Relaxed surfaces of Ta5B6 (Cmmm)

Miller indices refer to the conventional cell with roughly a = 3.1 Å, b = 22.6 Å, c = 3.3 Å. A slab's termination, or an adsorbate's site, needn't be the most stable one. Unless it was free, the lattice is the bulk crystal's, which may come from another functional.

A (131) slab (30 B and 25 Ta atoms), relaxed in r2SCAN:
55
Lattice="4.5477 0 0 -1.2914 11.8296 0 0 0 24.6998" pbc="T T F"
B 0.828 4.113 7.514
Ta 3.07 4.736 7.715
B -0.355 8.579 7.671
B 4.308 1.073 7.807
B -0.282 2.785 7.936
Ta 1.905 9.187 7.868
Ta 2.004 1.979 8.102
B 3.122 7.179 8.075
Ta 0.83 6.504 8.219
B 1.884 11.645 8.235
Ta -0.373 10.966 8.365
B 3.165 3.428 9.648
B 1.962 7.893 9.806
B 2.077 0.442 9.912
Ta 0.881 4.114 9.852
Ta -0.299 8.584 10.005
Ta 4.339 1.306 10.191
Ta 3.151 5.86 10.328
B 2.072 2.161 10.421
Ta 1.982 10.334 10.484
B 0.888 6.564 10.558
B -0.299 11.031 10.705
B 0.98 2.765 11.824
Ta 3.242 3.465 12.021
B -0.21 7.228 11.966
B 3.157 11.627 12.088
Ta 2.064 7.942 12.18
Ta 2.171 0.654 12.35
Ta 0.986 5.196 12.52
B -0.107 1.512 12.611
B 3.26 5.91 12.733
Ta -0.192 9.673 12.679
B 2.071 10.373 12.876
B 3.349 2.107 13.994
B 2.163 6.574 14.142
Ta 1.068 2.804 14.216
B 0.978 10.977 14.279
Ta -0.101 7.278 14.371
Ta 0.002 0.002 14.509
Ta 3.349 4.554 14.695
B 2.265 0.866 14.788
Ta 2.169 9.024 14.848
B 1.088 5.245 14.894
B -0.115 9.71 15.052
Ta 3.424 2.172 16.335
B 1.166 1.493 16.464
Ta 2.22 6.634 16.48
B -0.072 5.959 16.625
Ta 1.047 11.159 16.597
Ta 1.145 3.951 16.832
B 3.332 10.353 16.764
B 0.033 0.236 16.893
B 3.405 4.56 17.029
Ta -0.02 8.403 16.984
B 2.222 9.025 17.186

A (010) slab (6 B and 5 Ta atoms), relaxed in r2SCAN with the first 3 atoms held:
11
Lattice="3.142 0 0 0 3.2877 0 0 0 24.4157" pbc="T T F"
B 0 1.644 10.938
B 1.571 1.644 11.909
Ta 0 0 12.631
Ta 0 0 7.501
B 1.571 1.644 8.178
B 0 1.644 9.11
Ta 1.571 0 10.052
Ta 1.571 1.644 14.473
B 0 0 15.241
B 1.571 0 16.233
Ta 0 1.644 16.956

A (111) slab (30 B and 25 Ta atoms), relaxed in r2SCAN:
55
Lattice="4.5477 0 0 1.0854 11.3851 0 0 0 25.8281" pbc="T T F"
B 1.016 2.276 7.517
Ta 3.275 2.924 7.638
Ta 1.003 4.684 7.796
B 3.299 5.345 7.825
B 4.467 1.042 8.177
B 1.044 10.729 8.367
Ta 2.2 0.284 8.504
B 2.225 6.471 8.764
B 4.466 9.574 9.038
Ta 4.483 7.066 9.08
Ta 2.198 8.94 9.252
B 3.358 1.991 9.768
Ta 1.08 2.701 9.839
Ta 3.352 4.475 10.007
B 1.075 5.194 10.065
B 3.37 10.493 10.547
Ta 4.538 0.006 10.673
B 2.275 0.889 10.748
B 4.562 6.143 11.246
Ta 2.283 6.882 11.3
Ta 4.563 8.703 11.469
B 2.292 9.425 11.546
B 1.174 1.742 12.021
Ta 3.446 2.462 12.094
Ta 1.175 4.258 12.255
B 3.452 4.997 12.32
B 1.192 10.269 12.807
Ta 3.462 11.158 12.914
B 0.099 0.663 13.021
B 2.387 5.934 13.508
Ta 4.664 6.674 13.573
Ta 2.393 8.47 13.734
B 4.665 9.19 13.807
B 3.547 1.507 14.282
Ta 1.276 2.229 14.359
Ta 3.557 4.05 14.529
B 1.277 4.789 14.583
B 3.564 10.043 15.081
Ta 1.301 10.926 15.155
B 2.469 0.439 15.282
B 4.764 5.738 15.764
Ta 2.488 6.457 15.821
Ta 4.759 8.231 15.989
B 2.481 8.941 16.06
Ta 3.641 1.992 16.576
Ta 1.356 3.866 16.748
B 1.373 1.357 16.791
B 3.614 4.461 17.064
Ta 3.64 10.648 17.324
B 0.247 0.203 17.461
B 1.372 9.889 17.651
B 2.541 5.587 18.003
Ta 4.836 6.248 18.032
Ta 2.564 8.008 18.19
B 4.823 8.656 18.311

A (101) slab (54 B and 45 Ta atoms), relaxed in r2SCAN:
99
Lattice="4.5477 0 0 0 22.6565 0 0 0 23.9861" pbc="T T F"
B 3.382 1.971 7.491
Ta 1.087 2.636 7.541
Ta 3.375 4.399 7.535
B 1.122 5.055 7.502
B 3.385 10.485 7.519
B 3.385 12.171 7.519
B 1.122 17.602 7.502
Ta 3.375 18.257 7.535
Ta 1.087 20.021 7.541
B 3.382 20.685 7.491
Ta 1.089 11.328 7.655
B 2.301 9.345 8.292
B 2.301 13.312 8.292
B 2.281 0.885 8.399
B 0.04 6.251 8.368
B 0.04 16.406 8.368
B 2.281 21.771 8.399
Ta 0.016 0 8.592
Ta 2.297 6.891 8.599
Ta 0.026 8.765 8.609
Ta 0.026 13.891 8.609
Ta 2.297 15.765 8.599
B 1.203 1.861 9.719
Ta 3.469 2.607 9.749
B 3.465 5.142 9.739
B 1.189 10.436 9.748
B 1.189 12.221 9.748
B 3.465 17.515 9.739
Ta 3.469 20.05 9.749
B 1.203 20.796 9.719
Ta 1.198 4.402 9.754
Ta 3.44 11.328 9.776
Ta 1.198 18.255 9.754
Ta 2.364 0 10.828
B 0.102 0.89 10.836
B 2.383 6.191 10.844
Ta 0.099 6.923 10.844
Ta 2.377 8.738 10.84
Ta 2.377 13.919 10.84
Ta 0.099 15.734 10.844
B 2.383 16.466 10.844
B 0.102 21.767 10.836
B 0.102 9.451 10.852
B 0.102 13.206 10.852
B 3.565 1.846 11.993
Ta 1.291 2.582 11.993
Ta 3.565 4.399 11.993
B 1.291 5.154 11.993
B 3.565 10.422 11.993
Ta 1.291 11.328 11.993
B 3.565 12.235 11.993
B 1.291 17.503 11.993
Ta 3.565 18.257 11.993
Ta 1.291 20.075 11.993
B 3.565 20.811 11.993
B 0.2 6.191 13.142
Ta 2.484 6.923 13.142
Ta 0.206 8.738 13.146
B 2.481 9.451 13.134
B 2.481 13.206 13.134
Ta 0.206 13.919 13.146
Ta 2.484 15.734 13.142
B 0.2 16.466 13.142
Ta 0.219 0 13.158
B 2.481 0.89 13.15
B 2.481 21.767 13.15
Ta 3.662 2.607 14.237
Ta 1.385 4.402 14.233
B 3.665 5.142 14.248
B 1.394 10.436 14.239
Ta 3.69 11.328 14.21
B 1.394 12.221 14.239
B 3.665 17.515 14.248
Ta 1.385 18.255 14.233
Ta 3.662 20.05 14.237
B 1.38 1.861 14.267
B 1.38 20.796 14.267
Ta 2.567 0 15.395
Ta 0.286 6.891 15.387
Ta 2.557 8.765 15.377
Ta 2.557 13.891 15.377
Ta 0.286 15.765 15.387
B 0.302 0.885 15.587
B 2.543 6.251 15.618
B 2.543 16.406 15.618
B 0.302 21.771 15.587
B 0.282 9.345 15.694
B 0.282 13.312 15.694
Ta 1.494 11.328 16.331
Ta 1.496 2.636 16.446
Ta 1.496 20.021 16.446
B 3.749 1.971 16.495
Ta 3.756 4.399 16.451
B 1.461 5.055 16.484
B 3.745 10.485 16.467
B 3.745 12.171 16.467
B 1.461 17.602 16.484
Ta 3.756 18.257 16.451
B 3.749 20.685 16.495

A (151) slab (36 B and 30 Ta atoms), relaxed in r2SCAN with the first 24 atoms held:
66
Lattice="4.5477 0 0 0.8794 12.672 0 0 0 26.7416" pbc="T T F"
B 0.879 7.136 11.169
B 4.445 0.216 11.511
B 0.982 3.198 11.736
Ta 1.965 10.865 11.768
Ta 2.171 1.018 11.913
Ta 3.256 3.843 12.059
B 4.239 11.51 12.091
B 4.445 1.82 12.316
B 4.342 7.572 12.658
Ta 0.982 5.463 12.871
Ta 2.068 8.227 12.986
B 3.256 6.118 13.2
B 3.153 11.87 13.542
B 3.359 2.18 13.766
Ta 4.342 9.847 13.799
Ta 0 0 13.944
Ta 1.085 2.825 14.09
B 2.068 10.492 14.122
B 2.274 0.802 14.346
B 2.171 6.554 14.689
Ta 3.359 4.445 14.902
Ta 4.445 7.209 15.017
B 1.085 5.1 15.23
B 0.982 10.852 15.573
B 4.284 2.223 7.519
B 0.817 5.265 7.749
Ta 0.875 0.282 7.812
B 3.161 0.985 8.019
Ta 1.975 3.086 7.989
B 4.254 3.888 7.96
Ta 3.065 5.836 8.048
B 4.204 9.562 8.683
B 3.106 8.173 8.837
Ta 0.816 7.486 8.854
Ta 1.908 10.221 8.953
B 2.09 1.246 9.505
Ta 4.17 11.867 9.64
B 3.17 4.227 9.729
Ta 4.341 2.051 9.919
B 1.885 12.526 10.045
Ta 0.878 4.874 10.056
B 2.071 2.854 10.289
B 1.952 8.594 10.651
Ta 3.147 6.499 10.822
Ta 4.248 9.225 10.984
B 1.186 1.138 15.794
Ta 2.171 8.842 15.794
Ta 3.269 11.659 15.956
Ta 3.463 1.779 16.128
B 4.435 9.466 16.144
B 0.977 12.452 16.378
B 4.534 5.53 16.736
Ta 1.167 3.405 16.877
B 3.438 4.065 17.227
Ta 2.268 6.199 17.154
Ta 4.541 7.831 17.813
B 3.362 9.816 17.899
Ta 1.08 10.633 17.888
B 3.576 0.103 18.096
Ta 1.284 0.79 18.106
B 2.233 8.485 18.114
B 3.319 11.475 18.339
B 2.349 4.391 18.747
Ta 3.559 2.439 18.881
Ta 4.647 5.076 18.973
B 1.286 3.006 19.178

A (081) slab (30 B and 25 Ta atoms), relaxed in r2SCAN:
55
Lattice="3.142 0 0 -1.571 17.3573 0 0 0 24.2836" pbc="T T F"
B 0 5.685 7.517
B 1.571 9.857 7.603
B 1.571 16.437 7.553
Ta 0 3.317 7.724
Ta 1.571 14.041 7.801
Ta 1.571 0.82 7.945
B 1.571 5.04 7.916
B 0 9.208 7.913
Ta 1.571 7.444 7.958
Ta 0 11.564 8.044
B 0 15.77 7.961
B 0 1.567 9.561
B 0 8.082 9.62
B 1.571 12.352 9.634
Ta 0 5.744 9.851
Ta 1.571 16.514 9.872
Ta 1.571 9.888 10.026
Ta 1.571 3.291 10.088
Ta 0 14.073 10.155
B 1.571 0.878 10.331
B 1.571 7.441 10.331
B 0 11.707 10.37
B 0 10.549 11.748
B 0 4.031 11.755
B 1.571 14.825 11.805
Ta 0 1.63 11.998
Ta 0 8.191 11.977
Ta 1.571 12.375 12.142
Ta 1.571 5.763 12.286
Ta 0 16.559 12.306
B 1.571 3.363 12.528
B 1.571 9.925 12.478
B 0 14.202 12.535
B 0 13.043 13.914
B 0 6.516 13.952
B 1.571 17.309 13.953
Ta 0 10.677 14.128
Ta 0 4.102 14.196
Ta 1.571 14.863 14.258
Ta 1.571 1.65 14.433
Ta 1.571 8.237 14.412
B 1.571 5.827 14.723
B 1.571 12.399 14.65
B 0 16.669 14.663
Ta 0 13.187 16.239
Ta 0 6.574 16.339
B 0 8.981 16.322
Ta 1.571 17.306 16.325
B 0 2.354 16.367
B 0 15.542 16.371
Ta 1.571 10.71 16.483
Ta 1.571 4.076 16.56
B 1.571 8.314 16.731
B 1.571 14.894 16.681
B 1.571 1.708 16.766
